Relaxed crystal structures

Co4Pt4Ga (I4/mmm), relaxed in r2SCAN:
{"group": "I4/mmm", "cell": {"a": 8.092, "c": 3.693}, "sites": [["Pt", "8h", 0.3325, 0.3325, 0], ["Co", "8i", 0.3563, 0, 0], ["Ga", "2a", 0, 0, 0]]}

Ni4Pd4Cu (I4/mmm), relaxed in r2SCAN:
{"group": "I4/mmm", "cell": {"a": 7.807, "c": 3.762}, "sites": [["Ni", "8h", 0.3388, 0.3388, 0], ["Pd", "8i", 0.3208, 0, 0], ["Cu", "2a", 0, 0, 0]]}
